Relaxed structures from a DFT study of Ga in place of Al at the 180° domain wall on (10-10) in wurtzite AlN

They can include metastable forms and reference structures, such as a clean host or a free molecule. Learned potentials proposed many of the starting structures, and made any amorphous part.

The defect with the wall at one place (Al215GaN216), relaxed in r2SCAN+rVV10:
432
Lattice="14.9181 0 0 0 12.4148 0 -0.0006 1.5534 24.2525" pbc="T T T"
N 2.711 2.243 0.938
Al 4.631 2.243 0.944
N 7.683 2.243 0.938
Al 9.603 2.243 0.944
N 12.656 2.243 0.938
Al 14.576 2.243 0.945
N 2.71 5.347 0.938
Al 4.631 5.347 0.944
N 7.683 5.346 0.938
Al 9.603 5.347 0.944
N 12.656 5.346 0.938
Al 14.576 5.346 0.944
N 2.71 8.45 0.938
Al 4.631 8.45 0.944
N 7.683 8.45 0.938
Al 9.603 8.45 0.944
N 12.656 8.45 0.939
Al 14.576 8.45 0.944
N 2.711 11.554 0.938
Al 4.631 11.554 0.944
N 7.683 11.554 0.938
Al 9.603 11.554 0.944
N 12.656 11.554 0.938
Al 14.576 11.554 0.945
N 0.241 0.691 1.812
Al 2.129 0.691 1.801
N 5.213 0.691 1.812
Al 7.101 0.691 1.801
N 10.186 0.691 1.812
Al 12.074 0.691 1.801
N 0.241 3.795 1.812
Al 2.129 3.795 1.801
N 5.213 3.795 1.812
Al 7.101 3.795 1.801
N 10.186 3.795 1.812
Al 12.074 3.795 1.801
N 0.241 6.898 1.812
Al 2.129 6.898 1.801
N 5.214 6.898 1.812
Al 7.101 6.898 1.8
N 10.186 6.898 1.812
Al 12.074 6.898 1.801
N 0.241 10.002 1.812
Al 2.129 10.002 1.801
N 5.213 10.002 1.812
Al 7.101 10.002 1.801
N 10.186 10.002 1.812
Al 12.074 10.002 1.801
N 2.72 0.691 3.6
Al 4.616 0.691 3.608
N 7.693 0.691 3.6
Al 9.589 0.691 3.608
N 12.665 0.691 3.601
Al 14.562 0.691 3.608
N 2.72 3.795 3.6
Al 4.617 3.795 3.608
N 7.692 3.795 3.6
Al 9.589 3.795 3.608
N 12.665 3.795 3.6
Al 14.562 3.795 3.607
N 2.72 6.898 3.6
Al 4.617 6.898 3.608
N 7.693 6.898 3.6
Al 9.589 6.898 3.608
N 12.665 6.898 3.6
Al 14.562 6.898 3.607
N 2.72 10.002 3.6
Al 4.617 10.002 3.608
N 7.692 10.002 3.6
Al 9.589 10.002 3.608
N 12.665 10.002 3.601
Al 14.562 10.002 3.608
N 0.234 2.244 4.495
Al 2.13 2.243 4.489
N 5.206 2.243 4.496
Al 7.103 2.243 4.489
N 10.179 2.243 4.497
Al 12.075 2.243 4.489
N 0.233 5.347 4.497
Al 2.13 5.347 4.489
N 5.207 5.347 4.497
Al 7.103 5.347 4.489
N 10.179 5.347 4.497
Al 12.075 5.347 4.489
N 0.234 8.449 4.495
Al 2.13 8.45 4.489
N 5.207 8.45 4.497
Al 7.103 8.45 4.489
N 10.179 8.45 4.497
Al 12.075 8.45 4.489
N 0.233 11.554 4.496
Al 2.13 11.554 4.489
N 5.206 11.554 4.497
Al 7.103 11.554 4.488
N 10.179 11.554 4.496
Al 12.076 11.554 4.49
N 2.728 2.244 6.284
Al 4.616 2.243 6.296
N 7.699 2.244 6.285
Al 9.587 2.244 6.296
N 12.672 2.243 6.285
Al 14.56 2.244 6.294
N 2.727 5.347 6.285
Al 4.615 5.347 6.296
N 7.7 5.347 6.285
Al 9.587 5.347 6.297
N 12.672 5.347 6.285
Al 14.56 5.347 6.296
N 2.728 8.45 6.284
N 7.699 8.45 6.284
Al 9.587 8.45 6.296
Al 14.56 8.449 6.294
Al 4.616 8.45 6.296
N 12.672 8.45 6.285
N 2.729 11.554 6.284
Al 4.617 11.554 6.296
N 7.699 11.554 6.284
Al 9.587 11.554 6.295
N 12.672 11.554 6.286
Al 14.56 11.554 6.296
N 0.226 0.693 7.153
Al 2.146 0.692 7.151
N 5.198 0.692 7.159
Al 7.118 0.692 7.152
N 10.166 0.691 7.158
Al 12.087 0.692 7.153
N 0.224 3.795 7.159
Al 2.144 3.795 7.153
N 5.196 3.795 7.16
Al 7.117 3.795 7.153
N 10.169 3.795 7.16
Al 12.089 3.795 7.153
N 0.224 6.899 7.159
Al 2.144 6.899 7.153
N 5.196 6.898 7.16
Al 7.117 6.898 7.153
N 10.169 6.898 7.16
Al 12.089 6.899 7.153
N 0.226 10 7.153
Al 2.146 10.002 7.151
N 5.198 10.002 7.159
Al 7.119 10.002 7.152
N 10.166 10.002 7.158
Al 12.087 10.002 7.153
Al 0.323 0.696 9.03
N 2.244 0.691 9.03
Al 5.3 0.693 9.037
N 7.219 0.692 9.031
Al 10.264 0.693 9.037
N 12.181 0.694 9.031
Al 0.322 3.795 9.037
N 2.243 3.795 9.032
Al 5.295 3.795 9.038
N 7.215 3.796 9.032
Al 10.268 3.795 9.038
N 12.188 3.795 9.032
Al 0.322 6.899 9.037
N 2.243 6.9 9.032
Al 5.296 6.899 9.038
N 7.215 6.898 9.032
Al 10.268 6.898 9.038
N 12.188 6.898 9.032
Al 0.323 9.997 9.03
N 2.244 10.002 9.031
Al 5.301 10.001 9.037
N 7.219 10.002 9.031
Al 10.264 10.001 9.037
N 12.182 9.999 9.031
Al 2.825 2.243 9.896
N 4.714 2.243 9.907
Al 7.797 2.244 9.896
N 9.683 2.245 9.906
Al 12.767 2.243 9.896
N 14.657 2.243 9.906
Al 2.824 5.347 9.896
N 4.712 5.347 9.907
Al 7.797 5.347 9.896
N 9.685 5.347 9.907
Al 12.769 5.347 9.896
N 14.658 5.347 9.906
Al 7.798 8.449 9.895
N 9.684 8.449 9.906
Al 2.826 8.452 9.896
N 4.714 8.451 9.907
Al 12.767 8.451 9.896
N 14.657 8.451 9.907
Al 2.837 11.554 9.886
N 4.722 11.554 9.903
Al 7.796 11.554 9.896
N 9.684 11.554 9.907
Al 12.759 11.554 9.892
N 14.64 11.554 9.86
N 2.235 2.243 11.695
Al 5.314 2.245 11.701
N 7.208 2.244 11.695
Al 10.28 2.245 11.701
N 12.173 2.246 11.694
Al 0.339 2.252 11.701
Al 0.338 5.347 11.701
N 2.234 5.348 11.695
Al 5.311 5.347 11.701
N 7.206 5.347 11.695
Al 10.283 5.347 11.701
N 12.178 5.347 11.695
Al 0.339 8.442 11.7
Al 5.315 8.448 11.701
N 7.209 8.45 11.695
Al 10.28 8.449 11.701
N 12.174 8.448 11.694
N 2.234 8.451 11.695
Ga 0.347 11.554 11.701
N 2.293 11.553 11.695
Al 5.311 11.554 11.701
N 7.207 11.554 11.695
Al 10.282 11.555 11.701
N 12.179 11.554 11.696
Al 2.821 3.796 12.59
N 4.72 3.796 12.592
Al 7.793 3.796 12.59
N 9.691 3.796 12.593
Al 12.764 3.796 12.589
N 14.664 3.8 12.593
Al 2.821 6.898 12.59
N 4.72 6.899 12.592
Al 7.793 6.898 12.59
N 9.691 6.898 12.593
Al 12.764 6.898 12.59
N 14.664 6.895 12.593
Al 2.834 9.995 12.594
N 4.729 9.999 12.594
Al 7.793 10.002 12.59
N 9.692 10.002 12.592
Al 12.755 9.999 12.592
N 14.648 9.964 12.614
Al 2.833 13.113 12.594
N 4.729 13.109 12.594
Al 7.793 13.106 12.59
N 9.691 13.107 12.592
Al 12.755 13.11 12.592
N 14.648 13.144 12.614
Al 0.335 3.796 14.386
N 2.233 3.796 14.384
Al 5.308 3.796 14.385
N 7.205 3.796 14.384
Al 10.281 3.796 14.385
N 12.178 3.796 14.384
Al 0.335 6.899 14.386
N 2.233 6.9 14.383
Al 5.308 6.899 14.385
N 7.206 6.899 14.384
Al 10.281 6.899 14.385
N 12.179 6.899 14.384
Al 0.336 9.998 14.393
N 2.234 10.002 14.383
Al 5.313 10.002 14.387
N 7.209 10.002 14.385
Al 10.278 10.002 14.387
N 12.175 10.002 14.387
Al 0.336 13.111 14.394
N 2.234 13.106 14.383
Al 5.312 13.107 14.387
N 7.208 13.107 14.385
Al 10.278 13.107 14.386
N 12.174 13.107 14.387
Al 2.821 2.244 15.28
N 4.72 2.244 15.281
Al 7.794 2.244 15.28
N 9.691 2.245 15.281
Al 12.766 2.244 15.281
N 14.664 2.247 15.286
Al 2.821 5.348 15.28
N 4.719 5.348 15.28
Al 7.794 5.347 15.28
N 9.692 5.347 15.281
Al 12.767 5.347 15.28
N 14.665 5.348 15.282
Al 7.795 8.45 15.28
N 9.692 8.45 15.281
N 14.664 8.448 15.286
Al 2.822 8.45 15.281
N 4.72 8.451 15.281
Al 12.766 8.451 15.281
Al 2.823 11.555 15.279
N 4.721 11.554 15.28
Al 7.795 11.555 15.281
N 9.691 11.555 15.282
Al 12.765 11.555 15.28
N 14.665 11.554 15.28
Al 0.335 2.245 17.076
N 2.233 2.244 17.073
Al 5.308 2.244 17.073
N 7.205 2.244 17.072
Al 10.28 2.244 17.073
N 12.178 2.244 17.073
Al 0.335 5.348 17.074
N 2.233 5.348 17.072
Al 5.308 5.348 17.073
N 7.206 5.348 17.072
Al 10.28 5.347 17.073
N 12.178 5.348 17.072
Al 0.335 8.45 17.076
N 2.233 8.451 17.073
Al 5.308 8.451 17.073
N 7.206 8.451 17.072
Al 10.28 8.451 17.073
N 12.178 8.451 17.073
Al 0.335 11.555 17.074
N 2.233 11.555 17.071
Al 5.308 11.555 17.073
N 7.205 11.555 17.073
Al 10.281 11.555 17.073
N 12.179 11.555 17.073
Al 2.822 3.796 17.968
N 4.719 3.796 17.968
Al 7.794 3.796 17.967
N 9.692 3.796 17.968
Al 12.767 3.796 17.968
N 14.665 3.797 17.97
Al 2.822 6.899 17.968
N 4.719 6.899 17.968
Al 7.795 6.899 17.967
N 9.692 6.899 17.968
Al 12.767 6.899 17.968
N 14.665 6.898 17.97
Al 2.822 10.003 17.967
N 4.719 10.003 17.968
Al 7.794 10.003 17.967
N 9.692 10.003 17.968
Al 12.767 10.003 17.968
N 14.665 10.003 17.969
Al 2.822 13.107 17.967
N 4.719 13.107 17.968
Al 7.794 13.107 17.967
N 9.692 13.107 17.968
Al 12.767 13.107 17.967
N 14.665 13.107 17.969
Al 0.334 3.796 19.763
N 2.233 3.796 19.76
Al 5.306 3.796 19.762
N 7.205 3.796 19.76
Al 10.279 3.796 19.762
N 12.178 3.796 19.76
Al 0.334 6.899 19.763
N 2.233 6.899 19.76
Al 5.307 6.899 19.762
N 7.206 6.899 19.76
Al 10.279 6.899 19.762
N 12.178 6.899 19.76
Al 0.334 10.003 19.762
N 2.233 10.003 19.759
Al 5.307 10.003 19.762
N 7.206 10.003 19.76
Al 10.279 10.003 19.762
N 12.178 10.003 19.76
Al 0.334 13.107 19.763
N 2.233 13.107 19.76
Al 5.307 13.107 19.762
N 7.206 13.107 19.76
Al 10.279 13.107 19.762
N 12.178 13.107 19.76
Al 7.797 11.555 20.65
Al 2.824 2.244 20.65
N 4.719 2.244 20.656
Al 7.797 2.244 20.65
N 9.692 2.244 20.656
Al 12.769 2.244 20.651
N 14.665 2.244 20.657
Al 2.824 5.348 20.651
N 4.72 5.348 20.656
Al 7.797 5.348 20.65
N 9.692 5.348 20.656
Al 12.77 5.348 20.651
N 14.665 5.348 20.657
Al 2.824 8.451 20.65
N 4.719 8.451 20.656
Al 7.797 8.451 20.65
N 9.692 8.451 20.656
Al 12.77 8.451 20.651
N 14.665 8.451 20.656
Al 2.824 11.555 20.65
N 4.72 11.555 20.656
N 9.692 11.555 20.656
Al 12.769 11.555 20.65
N 14.665 11.555 20.656
N 2.226 2.244 22.444
N 7.198 2.244 22.444
N 12.171 2.244 22.445
N 2.226 5.348 22.444
N 7.198 5.348 22.444
N 12.171 5.348 22.445
N 2.226 8.452 22.444
N 7.198 8.451 22.444
N 12.171 8.452 22.444
N 2.226 11.555 22.444
N 7.199 11.555 22.444
N 12.171 11.555 22.444
Al 0.338 2.244 22.455
Al 5.31 2.244 22.455
Al 10.283 2.244 22.455
Al 0.338 5.348 22.456
Al 5.31 5.348 22.455
Al 10.283 5.348 22.455
Al 0.338 8.452 22.455
Al 5.31 8.452 22.455
Al 10.283 8.452 22.455
Al 0.338 11.555 22.455
Al 5.31 11.555 22.455
Al 10.283 11.555 22.455
Al 2.809 3.796 23.312
N 4.729 3.796 23.318
Al 7.781 3.796 23.312
N 9.701 3.796 23.318
Al 12.754 3.796 23.313
N 14.674 3.796 23.319
Al 2.809 6.9 23.312
N 4.729 6.9 23.318
Al 7.782 6.9 23.312
N 9.702 6.9 23.319
Al 12.754 6.9 23.312
N 14.674 6.9 23.319
Al 2.809 10.004 23.312
N 4.729 10.004 23.318
Al 7.781 10.003 23.312
N 9.701 10.003 23.318
Al 12.754 10.004 23.313
N 14.674 10.004 23.319
Al 2.809 13.107 23.312
N 4.729 13.107 23.318
Al 7.782 13.107 23.312
N 9.701 13.107 23.318
Al 12.754 13.107 23.313
N 14.674 13.107 23.319

The defect with the wall at one place (Al215GaN216), relaxed in r2SCAN+rVV10:
432
Lattice="14.9181 0 0 0 12.4148 0 -0.0006 1.5534 24.2525" pbc="T T T"
N 2.711 2.243 0.938
Al 4.631 2.243 0.944
N 7.683 2.243 0.938
Al 9.604 2.243 0.944
N 12.656 2.243 0.939
Al 14.576 2.243 0.944
N 2.711 5.346 0.938
Al 4.631 5.346 0.944
N 7.683 5.346 0.938
Al 9.604 5.346 0.944
N 12.656 5.346 0.938
Al 14.576 5.346 0.944
N 2.711 8.45 0.938
Al 4.631 8.45 0.944
N 7.683 8.45 0.938
Al 9.604 8.45 0.944
N 12.656 8.45 0.938
Al 14.576 8.45 0.944
N 2.711 11.554 0.938
Al 4.631 11.554 0.944
N 7.683 11.554 0.938
Al 9.604 11.554 0.944
N 12.656 11.554 0.938
Al 14.576 11.554 0.944
N 0.241 0.691 1.812
Al 2.129 0.691 1.801
N 5.214 0.691 1.812
Al 7.102 0.691 1.802
N 10.187 0.691 1.813
Al 12.075 0.691 1.802
N 0.241 3.795 1.812
Al 2.129 3.795 1.801
N 5.214 3.795 1.812
Al 7.102 3.795 1.802
N 10.187 3.795 1.812
Al 12.075 3.795 1.802
N 0.241 6.898 1.812
Al 2.129 6.898 1.801
N 5.214 6.898 1.812
Al 7.102 6.898 1.802
N 10.187 6.898 1.812
Al 12.075 6.898 1.802
N 0.241 10.002 1.812
Al 2.129 10.002 1.801
N 5.214 10.002 1.812
Al 7.102 10.002 1.802
N 10.187 10.002 1.812
Al 12.075 10.002 1.802
N 2.72 0.691 3.6
Al 4.616 0.691 3.606
N 7.693 0.691 3.6
Al 9.589 0.691 3.607
N 12.666 0.691 3.601
Al 14.561 0.691 3.606
N 2.721 3.795 3.599
Al 4.616 3.795 3.606
N 7.693 3.795 3.6
Al 9.588 3.795 3.607
N 12.666 3.795 3.601
Al 14.561 3.795 3.606
N 2.721 6.898 3.599
Al 4.616 6.898 3.606
N 7.693 6.898 3.6
Al 9.588 6.898 3.607
N 12.666 6.898 3.6
Al 14.561 6.898 3.606
N 2.72 10.002 3.6
Al 4.616 10.002 3.606
N 7.693 10.002 3.6
Al 9.589 10.002 3.607
N 12.666 10.002 3.601
Al 14.561 10.002 3.606
N 0.234 2.244 4.494
Al 2.133 2.244 4.493
N 5.207 2.243 4.496
Al 7.106 2.243 4.494
N 10.18 2.243 4.497
Al 12.078 2.243 4.494
N 0.234 5.347 4.496
Al 2.133 5.347 4.493
N 5.207 5.347 4.497
Al 7.106 5.347 4.494
N 10.18 5.347 4.497
Al 12.078 5.347 4.494
N 0.234 8.449 4.494
Al 2.133 8.45 4.493
N 5.207 8.45 4.496
Al 7.106 8.45 4.494
N 10.18 8.45 4.497
Al 12.078 8.45 4.494
N 0.234 11.554 4.495
Al 2.133 11.554 4.493
N 5.207 11.554 4.496
Al 7.106 11.554 4.494
N 10.18 11.554 4.497
Al 12.079 11.554 4.494
N 2.721 2.244 6.286
Al 4.62 2.243 6.29
N 7.694 2.243 6.288
Al 9.592 2.243 6.291
N 12.666 2.243 6.288
Al 14.565 2.245 6.288
N 2.721 5.347 6.288
Al 4.619 5.347 6.291
N 7.693 5.347 6.288
Al 9.592 5.347 6.291
N 12.666 5.347 6.289
Al 14.565 5.347 6.291
N 2.721 8.449 6.286
Al 14.565 8.448 6.288
Al 4.62 8.45 6.29
N 7.694 8.45 6.288
Al 9.592 8.45 6.291
N 12.666 8.45 6.288
N 2.721 11.554 6.287
Al 4.62 11.554 6.291
N 7.694 11.554 6.288
Al 9.593 11.554 6.291
N 12.666 11.554 6.289
Al 14.566 11.554 6.289
N 0.235 0.694 7.178
Al 2.131 0.693 7.175
N 5.209 0.692 7.183
Al 7.103 0.691 7.178
N 10.18 0.691 7.185
Al 12.075 0.691 7.179
N 0.234 3.795 7.184
Al 2.13 3.795 7.178
N 5.207 3.795 7.184
Al 7.102 3.795 7.178
N 10.179 3.795 7.185
Al 12.075 3.795 7.179
N 0.234 6.898 7.184
Al 2.13 6.899 7.178
N 5.207 6.899 7.184
Al 7.102 6.898 7.178
N 10.18 6.898 7.185
Al 12.075 6.898 7.179
N 0.235 9.999 7.178
Al 2.131 10.001 7.176
N 5.208 10.002 7.183
Al 7.103 10.002 7.178
N 10.18 10.002 7.185
Al 12.075 10.002 7.179
N 2.733 0.696 8.967
Al 4.619 0.693 8.982
N 7.7 0.691 8.973
Al 9.588 0.691 8.984
N 12.673 0.692 8.975
Al 14.561 0.698 8.975
N 2.728 3.795 8.972
Al 4.616 3.795 8.984
N 7.7 3.796 8.972
Al 9.588 3.796 8.983
N 12.672 3.795 8.974
Al 14.561 3.796 8.983
N 2.728 6.899 8.973
Al 4.616 6.899 8.984
N 7.7 6.898 8.972
Al 9.588 6.898 8.983
N 12.673 6.899 8.974
Al 14.561 6.898 8.983
N 2.733 9.998 8.967
Al 4.619 10.001 8.982
N 7.7 10.003 8.973
Al 9.588 10.003 8.984
N 12.673 10.002 8.975
Al 14.561 9.995 8.974
N 0.226 2.244 9.847
Al 2.147 2.242 9.84
N 5.199 2.244 9.848
Al 7.119 2.244 9.841
N 10.167 2.243 9.847
Al 12.087 2.244 9.843
N 0.225 5.347 9.848
Al 2.145 5.347 9.841
N 5.197 5.347 9.848
Al 7.117 5.347 9.842
N 10.169 5.347 9.848
Al 12.089 5.347 9.843
N 5.199 8.45 9.848
Al 12.087 8.45 9.843
N 0.226 8.45 9.847
Al 2.147 8.452 9.84
Al 7.119 8.45 9.841
N 10.167 8.45 9.847
N 0.243 11.554 9.8
Al 2.158 11.554 9.832
N 5.198 11.554 9.846
Al 7.117 11.554 9.842
N 10.17 11.554 9.848
Al 12.09 11.554 9.844
N 2.244 2.244 11.719
Al 5.3 2.245 11.726
N 7.219 2.244 11.72
Al 10.263 2.245 11.726
N 12.181 2.247 11.721
Al 0.325 2.254 11.725
Al 0.323 5.347 11.726
N 2.244 5.347 11.72
Al 5.296 5.347 11.726
N 7.215 5.347 11.72
Al 10.267 5.347 11.727
N 12.187 5.347 11.721
Al 0.325 8.44 11.725
Al 5.3 8.449 11.726
N 7.219 8.45 11.72
Al 10.263 8.449 11.726
N 12.181 8.447 11.721
N 2.243 8.45 11.719
Ga 0.311 11.554 11.733
N 2.302 11.554 11.705
Al 5.292 11.554 11.726
N 7.215 11.554 11.72
Al 10.266 11.555 11.727
N 12.187 11.554 11.725
Al 2.825 3.796 12.584
N 4.713 3.796 12.595
Al 7.796 3.796 12.585
N 9.684 3.797 12.596
Al 12.768 3.796 12.585
N 14.656 3.8 12.596
Al 2.825 6.899 12.584
N 4.713 6.899 12.595
Al 7.797 6.898 12.585
N 9.684 6.898 12.597
Al 12.768 6.898 12.585
N 14.656 6.894 12.596
Al 2.835 9.998 12.584
N 4.721 9.998 12.597
Al 7.795 10.003 12.585
N 9.684 10.002 12.596
Al 12.756 9.997 12.59
N 14.638 9.961 12.62
Al 2.835 13.111 12.584
N 4.721 13.11 12.597
Al 7.795 13.106 12.585
N 9.684 13.107 12.596
Al 12.756 13.112 12.589
N 14.638 13.147 12.62
Al 0.337 3.796 14.39
N 2.233 3.795 14.383
Al 5.31 3.796 14.39
N 7.205 3.796 14.384
Al 10.283 3.796 14.39
N 12.178 3.796 14.384
Al 0.337 6.898 14.39
N 2.233 6.899 14.383
Al 5.31 6.899 14.39
N 7.205 6.899 14.384
Al 10.283 6.899 14.39
N 12.178 6.899 14.384
Al 0.339 9.998 14.399
N 2.233 10.003 14.381
Al 5.313 10.002 14.391
N 7.208 10.002 14.385
Al 10.279 10.002 14.392
N 12.172 10.002 14.389
Al 0.339 13.111 14.399
N 2.234 13.106 14.381
Al 5.313 13.107 14.391
N 7.207 13.107 14.385
Al 10.279 13.107 14.392
N 12.172 13.107 14.389
Al 2.82 2.244 15.278
N 4.719 2.244 15.281
Al 7.792 2.245 15.279
N 9.69 2.245 15.282
Al 12.764 2.244 15.28
N 14.664 2.247 15.286
Al 2.819 5.347 15.278
N 4.718 5.347 15.28
Al 7.793 5.347 15.279
N 9.691 5.347 15.281
Al 12.765 5.347 15.279
N 14.664 5.347 15.282
N 9.691 8.449 15.282
N 14.664 8.447 15.286
Al 2.82 8.451 15.278
N 4.719 8.451 15.281
Al 7.792 8.45 15.279
Al 12.764 8.45 15.281
Al 2.821 11.555 15.276
N 4.72 11.555 15.28
Al 7.792 11.555 15.28
N 9.69 11.555 15.282
Al 12.763 11.555 15.279
N 14.664 11.555 15.28
Al 0.335 2.245 17.077
N 2.233 2.244 17.072
Al 5.307 2.244 17.074
N 7.205 2.244 17.073
Al 10.28 2.244 17.074
N 12.178 2.244 17.074
Al 0.335 5.348 17.074
N 2.232 5.348 17.072
Al 5.307 5.347 17.073
N 7.205 5.347 17.072
Al 10.28 5.348 17.074
N 12.178 5.348 17.073
Al 0.335 8.449 17.077
N 2.233 8.451 17.072
Al 5.307 8.451 17.074
N 7.205 8.451 17.073
Al 10.28 8.451 17.074
N 12.178 8.451 17.074
Al 0.334 11.555 17.074
N 2.233 11.555 17.07
Al 5.307 11.555 17.073
N 7.205 11.555 17.073
Al 10.28 11.555 17.074
N 12.178 11.555 17.073
Al 2.821 3.796 17.967
N 4.719 3.796 17.968
Al 7.794 3.796 17.967
N 9.691 3.796 17.969
Al 12.766 3.796 17.968
N 14.664 3.797 17.97
Al 2.821 6.899 17.967
N 4.719 6.899 17.968
Al 7.794 6.899 17.967
N 9.691 6.899 17.969
Al 12.766 6.899 17.968
N 14.664 6.898 17.97
Al 2.821 10.003 17.966
N 4.719 10.003 17.968
Al 7.794 10.003 17.967
N 9.692 10.003 17.969
Al 12.766 10.003 17.968
N 14.665 10.003 17.969
Al 2.821 13.106 17.966
N 4.719 13.107 17.968
Al 7.794 13.107 17.967
N 9.691 13.107 17.969
Al 12.766 13.107 17.968
N 14.665 13.107 17.969
Al 0.334 3.796 19.763
N 2.233 3.796 19.76
Al 5.306 3.796 19.762
N 7.205 3.796 19.76
Al 10.279 3.796 19.762
N 12.178 3.796 19.761
Al 0.334 6.899 19.763
N 2.233 6.899 19.76
Al 5.306 6.899 19.762
N 7.205 6.899 19.76
Al 10.279 6.899 19.762
N 12.178 6.899 19.761
Al 0.334 10.003 19.762
N 2.233 10.003 19.759
Al 5.306 10.003 19.762
N 7.205 10.003 19.76
Al 10.279 10.003 19.762
N 12.178 10.003 19.76
Al 0.334 13.107 19.762
N 2.233 13.107 19.759
Al 5.306 13.107 19.762
N 7.205 13.107 19.76
Al 10.279 13.107 19.762
N 12.178 13.107 19.76
Al 2.824 2.244 20.65
Al 2.824 5.348 20.65
Al 2.824 8.451 20.65
Al 2.824 11.555 20.65
N 4.719 2.244 20.656
Al 7.797 2.244 20.65
N 9.692 2.244 20.656
Al 12.769 2.244 20.651
N 14.665 2.244 20.656
N 4.719 5.348 20.656
Al 7.797 5.348 20.65
N 9.692 5.348 20.657
Al 12.769 5.348 20.651
N 14.665 5.348 20.657
N 4.719 8.451 20.656
Al 7.797 8.451 20.65
N 9.692 8.451 20.656
Al 12.769 8.451 20.651
N 14.665 8.451 20.656
N 4.719 11.555 20.656
Al 7.797 11.555 20.65
N 9.692 11.555 20.656
Al 12.769 11.555 20.651
N 14.665 11.555 20.656
N 2.226 2.244 22.444
N 7.198 2.244 22.444
N 12.171 2.244 22.445
N 2.226 5.348 22.444
N 7.198 5.348 22.444
N 12.171 5.348 22.445
N 2.226 8.452 22.444
N 7.199 8.451 22.444
N 12.171 8.452 22.445
N 2.226 11.555 22.444
N 7.199 11.555 22.444
N 12.171 11.555 22.445
Al 0.338 2.244 22.455
Al 5.31 2.244 22.454
Al 10.283 2.244 22.455
Al 0.338 5.348 22.455
Al 5.31 5.348 22.455
Al 10.283 5.348 22.455
Al 0.338 8.452 22.455
Al 5.31 8.451 22.454
Al 10.283 8.451 22.455
Al 0.338 11.555 22.455
Al 5.31 11.555 22.454
Al 10.283 11.555 22.455
Al 2.809 3.796 23.312
N 4.729 3.796 23.318
Al 7.782 3.796 23.313
N 9.702 3.796 23.319
Al 12.754 3.796 23.313
N 14.674 3.796 23.319
Al 2.809 6.9 23.312
N 4.729 6.9 23.318
Al 7.782 6.9 23.312
N 9.702 6.9 23.319
Al 12.754 6.9 23.313
N 14.674 6.9 23.318
Al 2.809 10.003 23.312
N 4.729 10.003 23.318
Al 7.782 10.003 23.312
N 9.702 10.003 23.319
Al 12.754 10.003 23.313
N 14.674 10.003 23.318
Al 2.809 13.107 23.312
N 4.729 13.107 23.318
Al 7.782 13.107 23.312
N 9.702 13.107 23.319
Al 12.754 13.107 23.313
N 14.674 13.107 23.318
